Relaxed crystal structures

Na2AcAuO2 (P-3m1), relaxed in r2SCAN:
{"group": "P-3m1", "cell": {"a": 3.82, "c": 9.531}, "sites": [["Ac", "1a", 0, 0, 0], ["O", "2d", "1/3", "2/3", 0.1304], ["Na", "2d", "2/3", "1/3", 0.2968], ["Au", "1b", 0, 0, 0.5]]}

NaAcO2 (R-3m), relaxed in r2SCAN:
{"group": "R-3m", "cell": {"a": 3.808, "c": 16.765}, "sites": [["Ac", "3a", 0, 0, 0], ["Na", "3b", 0, 0, 0.5], ["O", "6c", 0, 0, 0.2588]]}

NaYO2 (C2/c), relaxed in r2SCAN:
{"group": "C2/c", "cell": {"a": 9.951, "b": 13.195, "c": 6.023, "beta": 146.66}, "sites": [["Y", "4e", 0, 0.0568, 0.25], ["Y", "4e", 0, 0.3173, 0.25], ["Na", "4e", 0, 0.5697, 0.25], ["Na", "4e", 0, 0.8057, 0.25], ["O", "8f", 0.2302, 0.0619, 0.2506], ["O", "8f", 0.2511, 0.3134, 0.2938]]}

NaAcO2 (C2/c), relaxed in r2SCAN:
{"group": "C2/c", "cell": {"a": 11.691, "b": 14.264, "c": 6.805, "beta": 149.04}, "sites": [["Ac", "4e", 0, 0.0568, 0.25], ["Ac", "4e", 0, 0.3186, 0.25], ["Na", "4e", 0, 0.5735, 0.25], ["Na", "4e", 0, 0.7995, 0.25], ["O", "8f", 0.2202, 0.0611, 0.2534], ["O", "8f", 0.2222, 0.3134, 0.2568]]}
